Relaxed surfaces of Zn3Te2As4In3 (P-4m2)

Miller indices refer to the conventional cell with roughly a = 4.3 Å, c = 17.9 Å. A slab's termination, or an adsorbate's site, needn't be the most stable one. Unless it was free, the lattice is the bulk crystal's, which may come from another functional.

A (116) slab (16 As, 12 In, 8 Te and 12 Zn atoms), relaxed in RPBE:
48
Lattice="6.1633 0 0 0 26.1938 0 0 0 21.0978" pbc="T T F"
As 4.579 6.546 6.924
As 4.556 10.925 6.984
Te 4.553 19.657 6.969
Te 4.607 24.089 6.974
As 4.795 2.065 7.053
As 4.734 15.3 7.4
In 5.888 4.373 7.745
In 5.874 8.734 7.747
Zn 5.797 21.871 7.722
Zn 5.993 0.012 7.82
Zn 5.76 17.489 7.823
In 5.941 12.989 7.9
In 3.254 2.106 9.251
In 3.244 6.561 9.279
Zn 3.188 15.152 9.319
Zn 3.178 19.677 9.267
Zn 3.255 24.154 9.308
In 3.253 10.971 9.383
Te 1.635 21.901 9.436
As 1.672 26.125 9.443
As 1.703 4.349 9.538
As 1.675 8.759 9.533
Te 1.623 17.447 9.546
As 1.684 13.163 9.733
As 4.766 23.998 11.365
As 4.757 2.207 11.564
As 4.785 6.618 11.56
Te 4.704 19.714 11.552
As 4.754 11.035 11.654
Te 4.717 15.259 11.662
In 0.171 26.19 11.715
In 0.163 4.406 11.819
In 0.173 8.86 11.847
Zn 0.173 13.006 11.79
Zn 0.096 17.483 11.831
Zn 0.106 22.009 11.779
In 2.859 24.171 13.198
Zn 2.911 10.955 13.278
Zn 2.679 19.672 13.274
In 2.792 2.233 13.351
In 2.806 6.594 13.353
Zn 2.716 15.29 13.376
As 1.652 21.86 13.697
As 1.713 8.902 14.045
As 1.475 0.042 14.114
Te 1.526 13.072 14.123
Te 1.472 17.503 14.129
As 1.497 4.421 14.174

A (116) slab with H added as an adsorbate (16 As, 1 H, 12 In, 8 Te and 12 Zn atoms), relaxed in RPBE with the first 24 atoms held:
49
Lattice="6.1633 0 0 0 26.1938 0 0 0 21.0978" pbc="T T F"
As 4.579 6.546 5.674
As 4.556 10.925 5.734
Te 4.553 19.657 5.719
Te 4.607 24.089 5.724
As 4.795 2.065 5.803
As 4.734 15.3 6.15
In 5.888 4.373 6.495
In 5.874 8.734 6.497
Zn 5.797 21.871 6.472
Zn 5.993 0.012 6.57
Zn 5.76 17.489 6.573
In 5.941 12.989 6.65
In 3.254 2.106 8.001
In 3.244 6.561 8.029
Zn 3.178 19.677 8.017
In 3.253 10.971 8.133
Zn 3.188 15.152 8.069
Zn 3.255 24.154 8.058
Te 1.635 21.901 8.186
As 1.672 26.125 8.193
As 1.703 4.349 8.288
As 1.675 8.759 8.283
Te 1.623 17.447 8.296
As 1.684 13.163 8.483
As 4.742 24.02 10.139
As 4.747 2.204 10.324
As 4.78 6.614 10.31
Te 4.691 19.681 10.318
As 4.743 11.024 10.409
Te 4.717 15.25 10.416
Zn 0.026 21.997 10.443
In 0.177 -0.002 10.454
Zn 0.175 12.989 10.536
In 0.163 4.402 10.569
In 0.175 8.854 10.601
Zn 0.111 17.469 10.581
Zn 2.904 10.91 12.033
In 2.898 24.247 11.988
In 2.783 2.23 12.115
In 2.8 6.61 12.1
Zn 2.72 15.261 12.136
Zn 2.715 19.621 12.069
As 1.682 21.854 12.321
As 1.671 8.89 12.828
As 1.436 0.049 12.892
As 1.497 4.425 12.925
Te 1.521 13.047 12.875
Te 1.467 17.48 12.901
H 0.854 21.937 13.602

A (116) slab with H added as an adsorbate (16 As, 1 H, 12 In, 8 Te and 12 Zn atoms), relaxed in RPBE with the first 24 atoms held:
49
Lattice="6.1633 0 0 0 26.1938 0 0 0 21.0978" pbc="T T F"
As 4.579 6.546 5.674
As 4.556 10.925 5.734
Te 4.553 19.657 5.719
Te 4.607 24.089 5.724
As 4.795 2.065 5.803
As 4.734 15.3 6.15
In 5.888 4.373 6.495
In 5.874 8.734 6.497
Zn 5.797 21.871 6.472
Zn 5.993 0.012 6.57
Zn 5.76 17.489 6.573
In 5.941 12.989 6.65
In 3.254 2.106 8.001
In 3.244 6.561 8.029
Zn 3.178 19.677 8.017
In 3.253 10.971 8.133
Zn 3.188 15.152 8.069
Zn 3.255 24.154 8.058
Te 1.635 21.901 8.186
As 1.672 26.125 8.193
As 1.703 4.349 8.288
As 1.675 8.759 8.283
Te 1.623 17.447 8.296
As 1.684 13.163 8.483
As 4.746 23.966 10.122
As 4.746 2.157 10.33
As 4.8 6.545 10.321
Te 4.689 19.705 10.304
As 4.767 11.053 10.413
Te 4.712 15.253 10.422
In 0.092 8.835 10.51
Zn 0.191 13.014 10.523
Zn 0.112 21.989 10.543
In 0.174 26.133 10.467
In 0.18 4.32 10.563
Zn 0.09 17.484 10.582
Zn 2.662 19.698 12.025
In 2.837 24.063 11.958
In 2.794 2.114 12.13
In 2.877 6.339 12.117
Zn 2.991 11.124 12.066
Zn 2.717 15.305 12.142
As 1.945 8.835 12.515
As 1.56 21.824 12.536
Te 1.499 13.089 12.922
Te 1.461 17.507 12.881
As 1.457 26.147 12.878
As 1.464 4.302 12.971
H 1.006 8.765 13.723

A (116) slab with OH added as an adsorbate (16 As, 1 H, 12 In, 1 O, 8 Te and 12 Zn atoms), relaxed in RPBE with the first 24 atoms held:
50
Lattice="6.1633 0 0 0 26.1938 0 0 0 21.0978" pbc="T T F"
As 4.579 6.546 5.674
As 4.556 10.925 5.734
Te 4.553 19.657 5.719
Te 4.607 24.089 5.724
As 4.795 2.065 5.803
As 4.734 15.3 6.15
In 5.888 4.373 6.495
In 5.874 8.734 6.497
Zn 5.797 21.871 6.472
Zn 5.993 0.012 6.57
Zn 5.76 17.489 6.573
In 5.941 12.989 6.65
In 3.254 2.106 8.001
In 3.244 6.561 8.029
Zn 3.178 19.677 8.017
In 3.253 10.971 8.133
Zn 3.188 15.152 8.069
Zn 3.255 24.154 8.058
Te 1.635 21.901 8.186
As 1.672 26.125 8.193
As 1.703 4.349 8.288
As 1.675 8.759 8.283
Te 1.623 17.447 8.296
As 1.684 13.163 8.483
As 4.737 24.024 10.138
As 4.751 2.203 10.323
As 4.777 6.613 10.312
Te 4.686 19.683 10.319
As 4.741 11.021 10.41
Te 4.716 15.244 10.417
Zn 0.024 22.002 10.419
In 0.186 0 10.46
Zn 0.176 12.981 10.536
In 0.163 4.404 10.571
In 0.175 8.851 10.602
Zn 0.108 17.461 10.58
Zn 2.904 10.889 12.032
In 2.904 24.246 12.002
In 2.791 2.243 12.117
In 2.801 6.611 12.108
Zn 2.722 15.243 12.138
Zn 2.713 19.594 12.07
As 1.642 21.837 12.325
As 1.659 8.883 12.839
As 1.446 0.06 12.897
As 1.49 4.427 12.929
Te 1.52 13.032 12.874
Te 1.461 17.459 12.905
O 0.499 21.905 13.793
H 1.035 21.753 14.589
